Relaxed structures from a DFT study of these cases:
- Ta (Im-3m)
- pseudomorphic Ta on monolayer MoS2

They can include metastable forms and reference structures, such as a clean host or a free molecule. Learned potentials proposed many of the starting structures, and made any amorphous part.

Whole layers (MoS2Ta, net moment 1.1 μB), relaxed in r2SCAN+rVV10:
4
Lattice="3.1724 0 0 1.5862 2.7474 0 0 0 25.1" pbc="T T F"
S 1.586 0.916 1.853
Mo 0 0 3.357
S 1.586 0.916 5.271
Ta 3.172 1.832 6.936

Whole layers (MoS2Ta), relaxed in r2SCAN+rVV10:
4
Lattice="3.1724 0 0 1.5862 2.7474 0 0 0 25.1" pbc="T T F"
S 1.586 0.916 1.984
Mo 0 0 3.53
S 1.586 0.916 5.145
Ta 1.586 0.916 7.557

Whole layers (MoS2Ta), relaxed in r2SCAN+rVV10:
4
Lattice="3.1724 0 0 1.5862 2.7474 0 0 0 25.1" pbc="T T F"
S 1.388 0.801 2.035
Mo 4.56 2.633 3.565
S 1.388 0.801 5.269
Ta 4.56 2.633 6.788

Whole layers (MoS2Ta), relaxed in PBEsol:
4
Lattice="3.1408 0 0 1.5704 2.72 0 0 0 24.85" pbc="T T F"
S 1.57 0.907 1.937
Mo 0 0 3.476
S 1.57 0.907 5.161
Ta 0 0 6.688

Whole layers (MoS2Ta), relaxed in rev-vdW-DF2:
4
Lattice="3.1701 0 0 1.585 2.7454 0 0 0 25.0817" pbc="T T F"
S 1.585 0.915 1.954
Mo 0 0 3.5
S 1.585 0.915 5.21
Ta 0 0 6.754

Whole layers (MoS2Ta2, net moment 0.5 μB), relaxed in r2SCAN+rVV10:
5
Lattice="3.1724 0 0 1.5862 2.7474 0 0 0 25.1" pbc="T T F"
S 1.586 0.916 1.926
Mo 0 0 3.467
S 1.586 0.916 5.107
Ta 0 0 6.89
Ta 1.586 0.916 8.934

Whole layers (MoS2Ta2, net moment 0.6 μB), relaxed in r2SCAN+rVV10:
5
Lattice="3.1724 0 0 1.5862 2.7474 0 0 0 25.1" pbc="T T F"
S 1.586 0.916 1.938
Mo 0 0 3.48
S 1.586 0.916 5.119
Ta 0 0 6.878
Ta 3.172 1.832 8.91

Whole layers (MoS2Ta2, net moment 0.8 μB), relaxed in r2SCAN+rVV10:
5
Lattice="3.1724 0 0 1.5862 2.7474 0 0 0 25.1" pbc="T T F"
S 1.586 0.916 1.974
Mo 0 0 3.526
S 1.586 0.916 5.113
Ta 1.586 0.916 7.692
Ta 3.172 1.832 9.649

Whole layers (MoS2Ta2, net moment 0.1 μB), relaxed in r2SCAN+rVV10:
5
Lattice="3.1724 0 0 1.5862 2.7474 0 0 0 25.1" pbc="T T F"
S 1.586 0.916 1.999
Mo 0 0 3.549
S 1.586 0.916 5.131
Ta 1.586 0.916 7.672
Ta 0 0 9.603

Whole layers (MoS2Ta2, net moment 0.5 μB), relaxed in r2SCAN+rVV10:
5
Lattice="3.1724 0 0 1.5862 2.7474 0 0 0 25.1" pbc="T T F"
S 2.211 1.277 2.283
Mo 0.625 0.361 3.819
S 2.22 1.282 5.486
Ta 0.652 0.376 7.192
Ta 3.016 1.741 9.373

Whole layers (MoS2Ta2, net moment 0.6 μB), relaxed in r2SCAN+rVV10:
5
Lattice="3.1724 0 0 1.5862 2.7474 0 0 0 25.1" pbc="T T F"
S 1.586 0.916 1.924
Mo 0 0 3.443
S 1.586 0.916 5.177
Ta 3.172 1.832 7.023
Ta 0 0 8.966

Whole layers (MoS2Ta2, net moment 0.5 μB), relaxed in r2SCAN+rVV10:
5
Lattice="3.1724 0 0 1.5862 2.7474 0 0 0 25.1" pbc="T T F"
S 1.586 0.916 1.894
Mo 0 0 3.418
S 1.586 0.916 5.142
Ta 3.172 1.832 7.054
Ta 1.586 0.916 9.025

Whole layers (MoS2Ta2, net moment 0.6 μB), relaxed in r2SCAN+rVV10:
5
Lattice="3.1724 0 0 1.5862 2.7474 0 0 0 25.1" pbc="T T F"
S 1.593 0.92 1.922
Mo 0.01 0.006 3.441
S 1.597 0.922 5.202
Ta 3.167 1.828 7.022
Ta 0.771 0.445 9.146

Whole layers (MoS2Ta2), relaxed in PBEsol:
5
Lattice="3.1408 0 0 1.5704 2.72 0 0 0 24.85" pbc="T T F"
S 2.191 1.265 2.235
Mo 0.622 0.359 3.779
S 2.201 1.271 5.435
Ta 0.646 0.373 7.137
Ta 2.978 1.719 9.325

Whole layers (MoS2Ta2), relaxed in rev-vdW-DF2:
5
Lattice="3.1701 0 0 1.585 2.7454 0 0 0 25.0817" pbc="T T F"
S 2.21 1.276 2.258
Mo 0.625 0.361 3.809
S 2.219 1.281 5.485
Ta 0.653 0.377 7.211
Ta 3.01 1.738 9.397

Whole layers (MoS2Ta3, net moment 0.5 μB), relaxed in r2SCAN+rVV10:
6
Lattice="3.1724 0 0 1.5862 2.7474 0 0 0 25.1" pbc="T T F"
S 2.234 1.29 2.273
Mo 0.649 0.372 3.805
S 2.244 1.29 5.499
Ta 0.654 0.379 7.144
Ta 2.977 1.731 9.476
Ta 1.395 1.716 11.711

Whole layers (MoS2Ta3, net moment 0.5 μB), relaxed in r2SCAN+rVV10:
6
Lattice="3.1724 0 0 1.5862 2.7474 0 0 0 25.1" pbc="T T F"
S 1.586 0.916 1.936
Mo 0 0 3.475
S 1.586 0.916 5.135
Ta 0 0 6.81
Ta 1.586 0.916 9.021
Ta 3.172 1.832 11.063

Whole layers (MoS2Ta3, net moment 0.6 μB), relaxed in r2SCAN+rVV10:
6
Lattice="3.1724 0 0 1.5862 2.7474 0 0 0 25.1" pbc="T T F"
S 1.586 0.916 1.936
Mo 0 0 3.475
S 1.586 0.916 5.14
Ta 0 0 6.815
Ta 1.586 0.916 9.029
Ta 0 0 11.045

Whole layers (MoS2Ta3, net moment 1.1 μB), relaxed in r2SCAN+rVV10:
6
Lattice="3.1724 0 0 1.5862 2.7474 0 0 0 25.1" pbc="T T F"
S 1.586 0.916 1.922
Mo 0 0 3.462
S 1.586 0.916 5.122
Ta 0 0 6.788
Ta 3.172 1.832 9.033
Ta 0 0 11.088

Whole layers (MoS2Ta3, net moment 0.5 μB), relaxed in r2SCAN+rVV10:
6
Lattice="3.1724 0 0 1.5862 2.7474 0 0 0 25.1" pbc="T T F"
S 1.586 0.916 1.923
Mo 0 0 3.461
S 1.586 0.916 5.123
Ta 0 0 6.784
Ta 3.172 1.832 9.013
Ta 1.586 0.916 11.111

Whole layers (MoS2Ta3, net moment 0.5 μB), relaxed in r2SCAN+rVV10:
6
Lattice="3.1724 0 0 1.5862 2.7474 0 0 0 25.1" pbc="T T F"
S 1.865 1.077 1.929
Mo 0.278 0.161 3.465
S 1.863 1.075 5.143
Ta 0.279 0.161 6.792
Ta 2.629 1.518 9.068
Ta 0.222 0.129 11.218

Whole layers (MoS2Ta3, net moment 0.5 μB), relaxed in r2SCAN+rVV10:
6
Lattice="3.1724 0 0 1.5862 2.7474 0 0 0 25.1" pbc="T T F"
S 1.641 2.179 1.971
Mo 3.228 1.262 3.489
S 1.633 0.345 5.258
Ta 3.211 1.256 6.878
Ta 2.253 2.491 9.216
Ta 3.874 2.528 11.447

Whole layers (MoS2Ta3, net moment 1 μB), relaxed in r2SCAN+rVV10:
6
Lattice="3.1724 0 0 1.5862 2.7474 0 0 0 25.1" pbc="T T F"
S 1.586 0.916 1.968
Mo 0 0 3.52
S 1.586 0.916 5.11
Ta 1.586 0.916 7.627
Ta 0 0 9.738
Ta 1.586 0.916 11.774

Whole layers (MoS2Ta3, net moment 0.9 μB), relaxed in r2SCAN+rVV10:
6
Lattice="3.1724 0 0 1.5862 2.7474 0 0 0 25.1" pbc="T T F"
S 1.586 0.916 1.965
Mo 0 0 3.517
S 1.586 0.916 5.107
Ta 1.586 0.916 7.625
Ta 0 0 9.739
Ta 3.172 1.832 11.785

Whole layers (MoS2Ta3, net moment 1.1 μB), relaxed in r2SCAN+rVV10:
6
Lattice="3.1724 0 0 1.5862 2.7474 0 0 0 25.1" pbc="T T F"
S 1.586 0.916 1.958
Mo 0 0 3.508
S 1.586 0.916 5.105
Ta 1.586 0.916 7.639
Ta 3.172 1.832 9.766
Ta 0 0 11.807

Whole layers (MoS2Ta3, net moment 0.9 μB), relaxed in r2SCAN+rVV10:
6
Lattice="3.1724 0 0 1.5862 2.7474 0 0 0 25.1" pbc="T T F"
S 1.586 0.916 1.963
Mo 0 0 3.514
S 1.586 0.916 5.109
Ta 1.586 0.916 7.64
Ta 3.172 1.832 9.761
Ta 1.586 0.916 11.795

Whole layers (MoS2Ta3, net moment 1.3 μB), relaxed in r2SCAN+rVV10:
6
Lattice="3.1724 0 0 1.5862 2.7474 0 0 0 25.1" pbc="T T F"
S 1.355 0.783 1.944
Mo 4.527 2.614 3.496
S 1.358 0.784 5.089
Ta 1.307 0.755 7.618
Ta 3.656 2.111 9.846
Ta 1.279 0.739 11.99

Whole layers (MoS2Ta3, net moment 1 μB), relaxed in r2SCAN+rVV10:
6
Lattice="3.1724 0 0 1.5862 2.7474 0 0 0 25.1" pbc="T T F"
S 1.586 0.916 1.868
Mo 0 0 3.375
S 1.586 0.916 5.205
Ta 3.172 1.832 6.944
Ta 0 0 9.104
Ta 1.586 0.916 11.184

Whole layers (MoS2Ta3, net moment 0.7 μB), relaxed in r2SCAN+rVV10:
6
Lattice="3.1724 0 0 1.5862 2.7474 0 0 0 25.1" pbc="T T F"
S 1.586 0.916 1.849
Mo 0 0 3.355
S 1.586 0.916 5.2
Ta 3.172 1.832 6.952
Ta 0 0 9.129
Ta 3.172 1.832 11.193

Whole layers (MoS2Ta3, net moment 0.2 μB), relaxed in r2SCAN+rVV10:
6
Lattice="3.1724 0 0 1.5862 2.7474 0 0 0 25.1" pbc="T T F"
S 1.586 0.916 1.867
Mo 0 0 3.381
S 1.586 0.916 5.181
Ta 3.172 1.832 6.972
Ta 1.586 0.916 9.148
Ta 3.172 1.832 11.19

Whole layers (MoS2Ta3, net moment 0.5 μB), relaxed in r2SCAN+rVV10:
6
Lattice="3.1724 0 0 1.5862 2.7474 0 0 0 25.1" pbc="T T F"
S 1.586 0.916 1.886
Mo 0 0 3.401
S 1.586 0.916 5.185
Ta 3.172 1.832 6.955
Ta 1.586 0.916 9.128
Ta 0 0 11.182

Whole layers (MoS2Ta3, net moment 0.6 μB), relaxed in r2SCAN+rVV10:
6
Lattice="3.1724 0 0 1.5862 2.7474 0 0 0 25.1" pbc="T T F"
S 0.84 0.485 1.949
Mo 4.012 2.316 3.47
S 2.423 1.399 5.226
Ta 3.998 2.308 6.852
Ta 1.523 0.879 9.146
Ta 3.858 2.228 11.295

Whole layers (MoS2Ta3), relaxed in PBEsol:
6
Lattice="3.1408 0 0 1.5704 2.72 0 0 0 24.85" pbc="T T F"
S 2.091 1.207 2.221
Mo 0.52 0.3 3.764
S 2.088 1.205 5.43
Ta 0.518 0.299 7.08
Ta 2.826 1.632 9.363
Ta 0.439 0.253 11.51

Whole layers (MoS2Ta3), relaxed in rev-vdW-DF2:
6
Lattice="3.1701 0 0 1.585 2.7454 0 0 0 25.0817" pbc="T T F"
S 2.11 1.218 2.249
Mo 0.524 0.303 3.799
S 2.105 1.216 5.486
Ta 0.524 0.303 7.155
Ta 2.854 1.648 9.439
Ta 0.443 0.256 11.591
